Relaxed structures from a DFT study of these cases:
- an O vacancy with added Cl near the interface of amorphous Al2O3 on bixbyite In2O3(001)
- an O vacancy near the interface of amorphous Al2O3 on bixbyite In2O3(001)

They can include metastable forms and reference structures, such as a clean host or a free molecule. Learned potentials proposed many of the starting structures, and made any amorphous part.

A periodic cell (Al44In48O137), relaxed in r2SCAN:
229
Lattice="10.1571 0 0 0 10.1571 0 0 0 26.5713" pbc="T T T"
O 6.483 4.038 0.124
O 1.949 4.509 0.246
O 3.877 9.482 0.341
In 2.678 7.774 0.939
In 7.873 2.703 1.114
In 0.084 4.968 1.071
In 7.598 7.762 1.136
In 0.212 9.836 1.056
In 5.289 0.582 1.242
In 2.706 2.795 1.227
In 5.347 5.442 1.258
O 9.318 1.247 2.089
O 1.202 6.441 2.134
O 6.308 9.105 2.131
O 4.199 4.041 2.227
O 4.006 6.802 2.334
O 1.721 9.175 2.406
O 3.664 1.347 2.542
O 8.742 4.141 2.479
O 6.795 6.346 2.524
O 9.075 8.664 2.464
O 6.505 1.748 2.624
O 1.373 3.641 2.675
In 7.83 0.128 3.318
In 2.657 5.252 3.313
In 0.484 7.768 3.644
In 9.981 2.678 3.676
In 5.522 7.767 3.667
In 4.92 2.686 3.761
In 2.667 0.16 3.985
In 7.797 5.231 4.058
O 1.356 1.712 4.832
O 6.449 3.686 4.829
O 9.113 6.814 4.801
O 4.008 8.731 4.756
O 8.751 1.273 4.865
O 3.662 4.147 4.906
O 1.734 6.363 4.88
O 6.8 9.193 4.85
O 6.324 6.444 5.238
O 1.256 9.116 5.206
O 4.102 1.341 5.274
O 9.216 4.037 5.258
In 0.165 0.503 6.221
In 2.694 2.713 6.225
In 7.789 2.7 6.228
In 5.226 4.905 6.242
In 0.166 5.59 6.224
In 2.677 7.784 6.215
In 7.764 7.781 6.208
In 5.238 9.973 6.202
O 6.352 1.366 7.164
O 1.278 4.054 7.215
O 4.101 6.443 7.198
O 9.2 9.12 7.178
O 3.651 9.213 7.541
O 1.732 1.285 7.585
O 9.135 1.737 7.643
O 6.809 4.128 7.565
O 8.741 6.363 7.554
O 6.422 8.755 7.619
O 4.034 3.67 7.676
O 1.348 6.823 7.654
In 7.777 0.162 8.39
In 2.689 5.247 8.446
In 4.872 7.797 8.741
In 0.526 2.7 8.772
In 5.587 2.705 8.771
In 9.962 7.787 8.767
In 2.697 0.177 9.109
In 7.775 5.247 9.095
O 6.425 6.823 9.818
O 6.82 1.282 9.903
O 4.038 1.742 9.93
O 9.141 3.669 9.875
O 1.345 8.766 9.893
O 1.726 4.126 10.004
O 3.641 6.399 9.97
O 8.746 9.219 9.951
O 6.384 4.049 10.338
O 9.198 6.428 10.328
O 4.105 9.151 10.312
O 1.28 1.365 10.377
In 5.239 0.51 11.292
In 7.857 2.679 11.25
In 0.146 4.884 11.319
In 5.247 5.623 11.264
In 2.688 7.84 11.31
In 7.746 7.788 11.272
In 0.158 9.976 11.335
In 2.701 2.686 11.371
O 4.074 4.121 12.19
O 6.316 9.117 12.225
O 1.242 6.441 12.3
O 9.238 1.353 12.389
O 6.55 1.696 12.556
O 6.777 6.383 12.573
O 8.781 4.118 12.697
O 4.006 6.91 12.726
O 9.128 8.714 12.67
O 1.713 9.2 12.703
O 3.759 1.385 12.83
O 1.362 3.664 12.813
In 2.727 5.304 13.364
In 7.726 0.094 13.477
In 5.23 2.809 13.721
In 0.377 7.664 13.838
In 9.991 2.696 13.938
In 5.523 7.811 13.903
In 7.611 5.196 14.128
In 2.647 0.15 14.245
O 8.88 6.72 14.935
O 7.074 8.854 14.863
O 4.313 9.256 14.928
O 1.135 1.433 15.054
O 1.777 6.434 15.147
O 8.826 0.904 15.213
O 3.522 4.481 15.166
O 5.936 6.101 15.203
O 6.151 1.406 15.266
O 8.613 3.56 15.456
O 1.116 8.92 15.465
Al 5.188 4.641 15.713
Al 7.659 2.04 15.913
Al 4.93 0.354 16.045
Al 8.043 7.969 15.975
Al 0.034 0.107 16.126
O 3.434 1.325 16.176
O 1.027 3.907 16.24
Al 2.303 5.099 16.233
Al 1.897 2.142 16.639
Al 1.49 7.465 16.654
Al 9.662 4.797 16.889
O 9.16 8.992 16.951
O 5.233 3.729 17.134
O 0.034 6.526 17.261
O 7.023 7.582 17.343
O 0.699 1.069 17.516
O 7.924 4.95 17.456
O 2.7 6.135 17.575
O 5.597 9.955 17.564
O 7.522 1.99 17.659
O 1.407 8.556 18.074
O 2.495 2.987 18.223
Al 7.57 6.335 18.428
Al 9.818 8.132 18.449
Al 4.293 3.206 18.453
Al 8.014 3.48 18.505
O 9.796 3.853 18.478
Al 5.837 8.314 18.538
Al 6.553 0.824 18.726
O 4.113 7.961 18.892
Al 0.769 0.668 19.259
Al 3.309 6.2 19.335
O 5.032 1.817 19.398
Al 1.154 3.554 19.357
O 6.19 6.615 19.411
Al 2.613 8.718 19.352
O 8.857 6.99 19.512
O 4.287 4.592 19.557
O 6.812 9.409 19.594
O 9.717 9.553 19.641
O 2.499 0.284 19.72
O 6.892 3.924 19.731
O 7.729 1.449 20.12
O 0.4 2.136 20.197
O 1.932 4.866 20.254
O 2.088 7.319 20.277
Al 5.911 5.324 20.582
Al 8.213 9.832 20.697
Al 3.945 1.025 20.759
Al 6.455 2.578 20.931
O 4.258 6.254 21.195
Al 8.539 6.785 21.291
Al 3.648 4.26 21.356
Al 9.237 2.251 21.523
O 3.078 2.487 21.458
Al 1.657 6.17 21.638
O 5.522 1.223 21.752
O 5.402 3.951 21.764
O 7.271 5.682 21.75
O 7.87 8.377 21.826
O 3.733 9.482 21.752
O 9.161 0.534 22.044
O 10.044 6.112 21.998
O 7.745 2.969 22.105
Al 3.987 7.707 22.187
O 0.132 3.38 22.475
O 2.481 4.675 22.685
Al 1.814 2.852 22.785
O 1.502 0.969 22.935
O 2.393 7.357 22.855
Al 6.929 4.254 23.076
Al 2.94 10.144 23.192
Al 0.014 0.083 23.406
Al 9.956 4.938 23.392
Al 6.926 8.3 23.364
Al 5.73 1.194 23.49
O 5.206 7.736 23.492
O 0.107 8.573 23.954
O 6.891 10.026 23.998
O 4.106 0.919 24.12
O 6.16 2.741 24.164
O 8.43 4.678 24.166
O 6.117 5.392 24.181
O 7.94 7.378 24.447
Al 1.752 7.707 24.536
O 1.645 3.151 24.575
O 0.85 5.875 24.555
O 2.493 9.354 24.653
O 9.501 1.056 24.792
Al 4.824 6.364 24.893
Al 2.319 4.861 25.127
O 4.101 4.594 25.302
Al 7.489 5.792 25.267
Al 7.931 0.36 25.379
O 3.132 6.824 25.448
Al 9.447 7.773 25.393
Al 0.471 2.261 25.571
Al 5.27 3.289 25.571
Al 3.23 0.479 25.741
O 6.016 6.745 26.293
O 0.876 8.078 26.326
O 8.612 9.151 26.309
O 4.228 2.019 26.427
O 1.6 1.181 26.524
O 6.951 1.181 26.523
O 8.791 6.341 26.546
O 9.589 3.233 26.555

A periodic cell (Al44In48O137), relaxed in r2SCAN:
229
Lattice="10.1571 0 0 0 10.1571 0 0 0 26.5713" pbc="T T T"
O 6.496 4.042 0.097
O 1.959 4.496 0.269
O 3.879 9.467 0.339
In 2.675 7.766 0.944
In 7.877 2.698 1.105
In 0.084 4.957 1.077
In 7.599 7.749 1.133
In 0.208 9.824 1.055
In 5.288 0.573 1.24
In 2.707 2.776 1.238
In 5.342 5.436 1.245
O 9.316 1.242 2.077
O 1.198 6.437 2.128
O 6.309 9.097 2.119
O 4.203 4.032 2.215
O 4.005 6.793 2.328
O 1.719 9.17 2.399
O 3.666 1.336 2.54
O 8.736 4.137 2.468
O 6.788 6.339 2.51
O 9.072 8.658 2.454
O 6.504 1.747 2.612
O 1.368 3.635 2.675
In 7.828 0.127 3.312
In 2.655 5.248 3.309
In 0.481 7.766 3.642
In 9.974 2.677 3.676
In 5.516 7.769 3.661
In 4.921 2.686 3.758
In 2.659 0.162 3.985
In 7.792 5.234 4.051
O 4.001 8.738 4.743
O 1.351 1.712 4.823
O 6.444 3.693 4.817
O 9.103 6.821 4.79
O 6.789 9.202 4.837
O 8.742 1.278 4.856
O 3.659 4.15 4.893
O 1.729 6.367 4.868
O 9.21 4.043 5.245
O 6.319 6.452 5.224
O 1.244 9.12 5.197
O 4.097 1.35 5.266
In 0.156 0.509 6.22
In 2.688 2.72 6.221
In 7.781 2.712 6.223
In 5.22 4.918 6.234
In 0.157 5.597 6.214
In 2.668 7.793 6.206
In 7.754 7.795 6.202
In 5.231 9.988 6.195
O 6.34 1.386 7.168
O 1.267 4.061 7.194
O 4.096 6.463 7.181
O 9.182 9.134 7.169
O 6.806 4.147 7.549
O 8.731 6.372 7.54
O 3.636 9.233 7.524
O 1.719 1.299 7.572
O 9.123 1.748 7.631
O 1.334 6.832 7.635
O 6.411 8.78 7.604
O 4.031 3.69 7.66
In 7.753 0.192 8.392
In 2.68 5.261 8.421
In 4.855 7.836 8.729
In 0.507 2.717 8.765
In 5.591 2.74 8.774
In 9.94 7.79 8.752
In 2.689 0.197 9.099
In 7.774 5.262 9.09
O 6.414 6.86 9.785
O 6.817 1.321 9.935
O 4.031 1.771 9.887
O 9.119 3.672 9.874
O 3.622 6.429 9.938
O 1.319 8.778 9.86
O 8.713 9.232 9.926
O 1.713 4.153 9.974
O 6.387 4.098 10.324
O 9.18 6.447 10.331
O 4.085 9.188 10.312
O 1.268 1.379 10.354
In 5.228 5.684 11.233
In 5.211 0.589 11.316
In 2.718 2.726 11.326
In 7.817 2.735 11.305
In 0.128 4.875 11.318
In 2.653 7.836 11.269
In 7.703 7.824 11.257
In 0.113 9.999 11.278
O 4.115 4.156 12.111
O 6.271 9.178 12.234
O 1.228 6.42 12.316
O 9.229 1.358 12.394
O 6.489 1.789 12.644
O 6.694 6.481 12.562
O 9.082 8.749 12.632
O 1.634 9.177 12.637
O 1.36 3.624 12.745
O 8.828 4.104 12.727
O 3.957 6.991 12.722
O 3.728 1.42 12.768
In 7.701 0.129 13.44
In 2.746 5.285 13.376
In 5.197 3.075 13.836
In 0.287 7.617 13.776
In 10.097 2.636 13.915
In 5.443 7.907 13.919
In 2.649 0.119 14.031
In 7.397 5.128 14.023
O 3.56 4.002 14.784
O 8.726 6.737 14.771
O 7.006 8.957 14.895
O 4.28 9.528 14.991
O 1.318 1.293 15.144
O 8.908 0.846 15.19
O 2.061 6.207 15.225
O 5.603 6.234 15.245
O 6.154 1.665 15.36
O 1.027 8.691 15.447
O 8.95 3.444 15.646
Al 7.796 2.018 15.92
Al 8.022 7.964 15.88
Al 4.971 0.542 16.139
Al 0.1 10.135 16.109
Al 2.946 4.861 16.227
O 1.41 3.791 16.342
Al 9.982 4.534 16.723
Al 5.882 5.442 16.73
Al 1.458 7.126 16.664
O 3.721 1.681 16.797
Al 1.951 2.079 16.767
O 9.09 8.937 16.976
O 4.607 4.303 17.116
O 10.032 6.278 17.083
O 6.978 7.36 17.203
O 7.465 4.839 17.389
O 0.713 0.945 17.529
O 5.698 9.886 17.517
O 2.643 6 17.642
O 7.511 1.936 17.656
O 1.368 8.346 18.038
Al 4.112 3.007 18.326
O 9.673 3.905 18.416
Al 7.795 6.296 18.382
O 2.313 2.817 18.493
Al 7.946 3.435 18.456
Al 5.863 8.24 18.479
Al 9.81 8.271 18.492
Al 6.575 0.734 18.738
O 4.153 7.919 18.821
O 6.261 6.456 19.241
Al 0.818 0.733 19.303
Al 2.625 8.629 19.265
O 5.037 1.736 19.371
Al 1.018 3.602 19.399
Al 3.229 6.037 19.367
O 8.948 7.014 19.505
O 6.909 9.268 19.524
O 4.21 4.404 19.6
O 2.498 0.192 19.702
O 6.876 3.83 19.726
O 9.762 9.605 19.682
O 7.669 1.341 20.131
O 0.286 2.172 20.213
O 1.807 4.915 20.232
O 2.176 7.312 20.33
Al 5.916 5.259 20.529
Al 3.95 0.951 20.745
Al 8.221 9.809 20.717
Al 6.453 2.506 20.926
O 4.332 6.215 21.122
Al 8.557 6.77 21.309
Al 3.705 4.128 21.37
O 3.088 2.395 21.496
Al 9.25 2.227 21.609
O 7.287 5.649 21.678
Al 1.662 6.135 21.655
O 5.521 1.169 21.755
O 5.44 3.9 21.779
O 7.873 8.352 21.828
O 3.741 9.454 21.755
O 10.046 6.092 22.021
O 9.158 0.505 22.078
O 7.745 2.93 22.099
Al 3.984 7.662 22.124
O 0.147 3.353 22.532
O 2.511 4.619 22.627
Al 1.837 2.817 22.812
O 1.499 0.936 22.945
O 2.423 7.294 22.87
Al 6.918 4.222 23.062
Al 2.95 10.114 23.19
Al 0.025 0.044 23.428
Al 9.953 4.918 23.417
Al 6.913 8.277 23.368
Al 5.724 1.164 23.494
O 5.196 7.711 23.457
O 0.114 8.527 23.947
O 6.888 10.001 24.002
O 4.104 0.895 24.127
O 6.114 5.382 24.145
O 6.158 2.715 24.159
O 8.415 4.656 24.156
O 7.939 7.352 24.436
Al 1.763 7.677 24.542
O 1.684 3.124 24.596
O 0.873 5.829 24.554
O 2.49 9.329 24.651
O 9.51 1.032 24.801
Al 4.821 6.35 24.868
Al 2.333 4.842 25.162
O 4.111 4.575 25.291
Al 7.472 5.765 25.265
Al 7.93 0.345 25.379
Al 9.441 7.752 25.393
O 3.135 6.798 25.46
Al 0.484 2.242 25.576
Al 5.274 3.266 25.57
Al 3.228 0.46 25.742
O 6.012 6.728 26.27
O 0.873 8.054 26.319
O 8.607 9.133 26.3
O 4.228 2.005 26.427
O 1.602 1.159 26.528
O 6.95 1.177 26.514
O 9.597 3.227 26.541
O 8.788 6.323 26.536

A periodic cell (Al44In48O137, charge +2), relaxed in r2SCAN:
229
Lattice="10.1571 0 0 0 10.1571 0 0 0 26.5713" pbc="T T T"
O 6.531 4.082 0.085
O 1.998 4.542 0.304
O 3.899 9.497 0.344
In 2.692 7.803 0.959
In 7.898 2.734 1.113
In 0.104 4.989 1.093
In 7.622 7.777 1.145
In 0.228 9.862 1.073
In 5.308 0.6 1.25
In 5.359 5.461 1.243
In 2.728 2.802 1.255
O 9.325 1.275 2.089
O 1.209 6.469 2.143
O 6.326 9.123 2.128
O 4.228 4.058 2.23
O 4.019 6.816 2.33
O 1.731 9.196 2.415
O 8.751 4.166 2.481
O 6.8 6.365 2.518
O 9.086 8.69 2.469
O 3.68 1.357 2.553
O 6.519 1.776 2.621
O 1.383 3.657 2.69
In 7.833 0.152 3.32
In 2.668 5.273 3.311
In 9.981 2.702 3.683
In 0.484 7.787 3.652
In 5.521 7.79 3.66
In 4.928 2.701 3.767
In 2.665 0.181 3.994
In 7.79 5.252 4.057
O 1.346 1.726 4.838
O 6.441 3.71 4.84
O 9.104 6.838 4.808
O 4.004 8.748 4.761
O 8.741 1.297 4.875
O 3.655 4.165 4.91
O 1.731 6.376 4.884
O 6.789 9.223 4.854
O 6.313 6.468 5.237
O 1.247 9.135 5.214
O 4.095 1.365 5.287
O 9.201 4.056 5.263
In 0.146 0.52 6.219
In 2.675 2.734 6.22
In 7.771 2.722 6.226
In 5.21 4.931 6.235
In 0.152 5.611 6.212
In 2.666 7.801 6.207
In 7.747 7.808 6.201
In 5.223 9.99 6.199
O 6.325 1.388 7.193
O 1.247 4.072 7.217
O 4.089 6.465 7.213
O 9.171 9.151 7.181
O 3.631 9.232 7.547
O 1.696 1.314 7.591
O 6.783 4.145 7.577
O 8.717 6.384 7.565
O 6.403 8.775 7.632
O 9.094 1.761 7.66
O 4.006 3.695 7.68
O 1.329 6.842 7.652
In 7.734 0.199 8.395
In 2.663 5.267 8.422
In 4.847 7.826 8.738
In 9.931 7.805 8.738
In 0.472 2.733 8.761
In 5.552 2.729 8.76
In 2.657 0.189 9.089
In 7.744 5.273 9.089
O 3.99 1.771 9.926
O 9.087 3.686 9.93
O 6.38 6.845 9.852
O 1.303 8.776 9.884
O 8.697 9.241 9.929
O 6.766 1.31 9.971
O 1.686 4.163 9.994
O 3.608 6.401 9.981
O 6.334 4.097 10.334
O 4.062 9.174 10.327
O 1.224 1.387 10.363
O 9.157 6.459 10.354
In 7.697 7.829 11.238
In 5.159 0.574 11.305
In 2.647 2.718 11.315
In 7.726 2.749 11.294
In 0.102 4.903 11.306
In 5.189 5.631 11.265
In 2.654 7.833 11.278
In 0.095 10.007 11.265
O 4.095 4.077 12.218
O 6.263 9.183 12.211
O 1.223 6.423 12.338
O 9.134 1.389 12.353
O 6.707 6.439 12.628
O 9.066 8.778 12.625
O 6.377 1.877 12.704
O 1.292 3.653 12.746
O 1.653 9.194 12.651
O 3.578 1.321 12.814
O 8.712 4.146 12.777
O 3.961 6.904 12.75
In 7.666 0.142 13.393
In 2.683 5.274 13.422
In 0.383 7.747 13.744
In 10.015 2.631 13.863
In 4.783 2.74 13.865
In 5.484 7.833 13.853
In 7.705 5.356 14.129
In 2.567 0.035 14.248
O 8.911 6.915 14.822
O 3.54 4.047 14.861
O 6.973 8.944 14.855
O 4.325 9.309 14.873
O 1.104 1.356 15.073
O 8.769 0.847 15.182
O 6.018 1.694 15.342
O 6.044 5.76 15.324
O 2.01 6.211 15.307
O 1.052 8.833 15.437
O 8.776 3.495 15.503
Al 7.671 2.025 15.885
Al 8.079 8.105 15.871
Al 4.939 0.368 16.026
Al 0.047 0.078 16.091
O 3.452 1.309 16.248
O 1.296 3.783 16.326
Al 2.874 4.822 16.312
Al 1.905 2.064 16.683
Al 9.819 4.426 16.756
Al 1.385 7.033 16.78
O 9.126 9.033 16.988
Al 5.993 5.334 17.052
O 4.62 4.21 17.201
O 9.885 6.188 17.18
O 7.136 7.413 17.166
O 7.682 4.715 17.422
O 5.7 9.846 17.444
O 0.699 0.985 17.536
O 7.459 1.909 17.607
O 2.6 5.942 17.711
O 1.328 8.309 18.066
Al 8.114 6.286 18.179
O 2.413 2.82 18.391
O 9.715 3.743 18.438
Al 5.91 8.198 18.398
Al 4.169 3.137 18.544
Al 9.784 8.436 18.548
Al 7.985 3.281 18.576
Al 6.52 0.719 18.693
O 4.174 7.912 18.739
O 6.22 6.222 18.852
Al 2.658 8.644 19.232
Al 0.859 0.781 19.32
O 4.963 1.679 19.297
Al 1.103 3.608 19.379
Al 3.243 6.087 19.432
O 8.94 7.134 19.491
O 6.887 9.27 19.502
O 2.521 0.199 19.676
O 6.758 3.776 19.665
O 4.192 4.455 19.727
O 9.764 9.72 19.723
O 7.658 1.395 20.038
O 1.77 4.979 20.2
O 0.407 2.208 20.275
O 2.232 7.361 20.347
Al 5.953 5.301 20.45
Al 8.2 9.887 20.731
Al 3.98 0.943 20.755
Al 6.53 2.539 20.968
O 4.476 6.364 21.05
Al 8.598 6.856 21.291
O 3.154 2.406 21.523
Al 3.807 4.107 21.486
O 7.329 5.718 21.518
O 5.586 1.205 21.738
Al 9.38 2.299 21.685
Al 1.682 6.174 21.662
O 5.527 3.95 21.809
O 7.89 8.425 21.83
O 3.769 9.511 21.759
O 7.846 3.019 22.049
O 10.07 6.16 22.027
O 9.154 0.581 22.087
Al 4.038 7.719 22.131
O 0.224 3.437 22.585
O 2.576 4.665 22.608
O 1.507 0.984 22.941
Al 1.893 2.858 22.859
O 2.475 7.323 22.866
Al 6.957 4.251 23.079
Al 2.961 0.005 23.195
Al 0.034 0.083 23.437
Al 9.98 4.998 23.437
Al 6.942 8.329 23.386
Al 5.747 1.193 23.502
O 5.226 7.777 23.475
O 0.145 8.568 23.944
O 6.919 10.05 24.011
O 4.119 0.955 24.114
O 6.2 2.755 24.14
O 8.437 4.708 24.143
O 6.152 5.452 24.106
O 7.978 7.397 24.433
Al 1.799 7.713 24.546
O 1.754 3.162 24.629
O 0.924 5.868 24.555
O 2.522 9.367 24.651
O 9.535 1.083 24.803
Al 4.855 6.392 24.87
Al 2.383 4.898 25.21
O 4.162 4.609 25.29
Al 7.492 5.815 25.27
Al 7.957 0.394 25.396
Al 9.47 7.803 25.406
O 3.165 6.822 25.465
Al 0.52 2.285 25.59
Al 5.311 3.283 25.578
Al 3.25 0.497 25.754
O 6.045 6.757 26.268
O 0.905 8.093 26.319
O 8.634 9.18 26.312
O 4.253 2.034 26.432
O 1.625 1.191 26.54
O 6.96 1.23 26.511
O 9.625 3.271 26.545
O 8.816 6.365 26.536

A periodic cell (Al44In48O137, charge +2), relaxed in r2SCAN:
229
Lattice="10.1571 0 0 0 10.1571 0 0 0 26.5713" pbc="T T T"
O 6.53 4.066 0.085
O 2.012 4.525 0.297
O 3.916 9.499 0.328
In 2.717 7.805 0.957
In 7.912 2.719 1.107
In 0.124 4.971 1.109
In 7.639 7.781 1.149
In 0.247 9.866 1.066
In 5.326 0.596 1.238
In 2.741 2.788 1.246
In 5.4 5.451 1.28
O 9.345 1.271 2.084
O 1.237 6.467 2.135
O 6.341 9.122 2.13
O 4.239 4.049 2.22
O 4.043 6.816 2.335
O 1.753 9.198 2.403
O 3.699 1.352 2.539
O 8.762 4.155 2.478
O 6.833 6.369 2.532
O 9.109 8.69 2.463
O 6.536 1.77 2.611
O 1.397 3.657 2.681
In 7.853 0.149 3.318
In 2.689 5.272 3.309
In 0.51 7.786 3.647
In 10 2.698 3.681
In 5.544 7.792 3.669
In 4.951 2.698 3.76
In 2.69 0.178 3.99
In 7.82 5.25 4.064
O 1.372 1.724 4.824
O 6.467 3.708 4.828
O 9.132 6.84 4.805
O 4.027 8.751 4.763
O 8.764 1.295 4.863
O 3.684 4.167 4.895
O 1.758 6.381 4.88
O 6.814 9.223 4.857
O 6.341 6.469 5.237
O 1.272 9.133 5.207
O 4.122 1.363 5.274
O 9.229 4.056 5.261
In 0.172 0.517 6.21
In 2.705 2.736 6.206
In 7.795 2.72 6.22
In 5.235 4.935 6.225
In 0.18 5.616 6.212
In 2.693 7.804 6.212
In 7.773 7.809 6.202
In 5.25 9.992 6.205
O 6.354 1.389 7.183
O 1.289 4.079 7.192
O 4.125 6.475 7.21
O 9.2 9.149 7.184
O 1.734 1.311 7.57
O 9.128 1.749 7.634
O 6.809 4.156 7.558
O 8.743 6.392 7.559
O 6.432 8.771 7.641
O 3.663 9.234 7.553
O 4.037 3.699 7.661
O 1.354 6.848 7.652
In 7.77 0.196 8.394
In 2.703 5.275 8.417
In 0.513 2.732 8.726
In 5.584 2.748 8.749
In 9.957 7.815 8.744
In 4.877 7.834 8.757
In 2.692 0.201 9.085
In 7.768 5.281 9.077
O 9.122 3.692 9.835
O 6.806 1.327 9.937
O 4.022 1.786 9.908
O 6.418 6.869 9.906
O 1.333 8.792 9.881
O 1.727 4.159 9.962
O 3.641 6.423 9.973
O 8.729 9.253 9.959
O 1.256 1.39 10.342
O 6.372 4.119 10.322
O 9.18 6.469 10.338
O 4.096 9.197 10.346
In 7.795 2.753 11.246
In 0.147 4.897 11.246
In 5.198 0.619 11.288
In 2.672 2.715 11.313
In 5.238 5.657 11.29
In 7.757 7.81 11.281
In 2.66 7.852 11.273
In 0.145 10.018 11.286
O 4.117 4.1 12.143
O 6.327 9.229 12.202
O 1.211 6.457 12.3
O 9.237 1.415 12.398
O 6.462 1.839 12.638
O 8.755 4.161 12.582
O 1.332 3.664 12.711
O 3.99 6.944 12.71
O 9.101 8.777 12.661
O 1.656 9.197 12.691
O 3.62 1.344 12.826
O 6.697 6.5 12.795
In 2.687 5.292 13.341
In 7.768 0.193 13.355
In 5.441 8.059 13.735
In 4.94 2.845 13.786
In 0.386 7.704 13.807
In 10.014 2.765 13.911
In 7.875 5.262 14.107
In 2.514 0.139 14.246
O 3.582 4.127 14.772
O 6.332 4.113 14.853
O 8.789 6.985 14.862
O 4.109 9.098 15.005
O 6.948 9.098 14.962
O 1 1.391 15.124
O 5.607 1.37 15.227
O 1.995 6.272 15.177
O 8.646 0.886 15.317
O 9.267 4.133 15.298
O 1.055 8.846 15.493
Al 7.964 8.065 15.975
Al 10.12 0.077 16.142
Al 7.066 0.918 16.069
Al 4.617 0.173 16.167
Al 2.958 4.837 16.224
O 3.198 1.088 16.448
O 1.479 3.841 16.487
Al 6.171 3.818 16.541
Al 1.588 7.282 16.612
Al 10.057 4.708 16.746
Al 1.78 2.056 16.798
O 9.071 8.982 17.009
O 4.516 3.887 17.165
O 0.052 6.441 17.2
O 7.002 2.309 17.303
O 6.928 7.469 17.276
O 6.058 10.12 17.276
O 7.431 4.788 17.372
O 2.848 6.106 17.512
O 0.544 0.978 17.595
O 1.421 8.355 18.099
O 9.624 3.795 18.289
Al 7.398 6.181 18.422
Al 9.817 7.999 18.386
O 2.275 2.715 18.535
Al 7.913 3.334 18.541
O 4.266 8.708 18.493
Al 3.977 3.12 18.645
Al 5.929 8.315 18.577
Al 6.408 0.911 18.764
Al 2.83 5.803 19.227
Al 2.734 8.707 19.239
Al 0.736 0.603 19.338
O 4.87 1.726 19.323
Al 0.886 3.508 19.34
O 8.767 6.873 19.43
O 6.077 6.711 19.46
O 6.838 9.524 19.597
O 7.67 1.805 19.675
O 6.787 4.114 19.689
O 9.72 9.41 19.665
O 3.975 4.511 19.754
O 2.401 0.188 19.854
O 1.413 5.038 19.986
O 0.25 2.103 20.219
O 2.546 7.236 20.261
Al 5.964 5.458 20.747
Al 8.271 9.653 20.713
Al 3.957 0.958 20.805
Al 6.537 2.681 20.907
Al 8.606 6.733 21.267
O 5.664 1.234 21.649
O 3.2 2.458 21.59
Al 3.855 4.258 21.589
O 4.506 6.128 21.582
Al 1.686 6.204 21.634
Al 9.345 2.249 21.66
O 5.549 3.91 21.824
O 7.391 5.643 21.788
O 7.876 8.293 21.813
O 3.838 9.489 21.794
O 9.107 0.507 21.991
O 7.837 2.965 22.047
O 10.098 6.167 22.022
Al 4.046 7.689 22.245
O 0.187 3.399 22.525
O 2.405 4.698 22.465
Al 1.863 2.851 22.799
O 2.4 7.402 22.829
O 1.485 0.96 22.894
Al 7.029 4.218 23.134
Al 2.956 0 23.186
Al 0.009 0.067 23.396
Al 5.783 1.185 23.43
Al 10.024 4.974 23.426
Al 6.965 8.282 23.412
O 5.244 7.784 23.581
O 0.127 8.576 23.947
O 6.955 10.031 23.966
O 4.149 0.946 24.071
O 6.241 2.72 24.14
O 8.506 4.66 24.194
O 6.195 5.391 24.181
O 7.995 7.363 24.467
O 1.718 3.195 24.568
O 0.933 5.886 24.554
Al 1.791 7.726 24.551
O 2.527 9.377 24.647
O 9.523 1.098 24.74
Al 4.889 6.369 24.889
O 4.138 4.58 25.189
Al 2.376 4.917 25.218
Al 7.537 5.774 25.313
Al 7.964 0.388 25.372
O 3.177 6.811 25.446
Al 9.482 7.793 25.417
Al 5.316 3.287 25.543
Al 0.519 2.288 25.555
Al 3.278 0.503 25.732
O 6.059 6.739 26.302
O 0.924 8.091 26.311
O 8.655 9.184 26.303
O 4.264 2.035 26.406
O 1.636 1.2 26.5
O 6.978 1.21 26.505
O 9.642 3.253 26.55
O 8.842 6.355 26.567
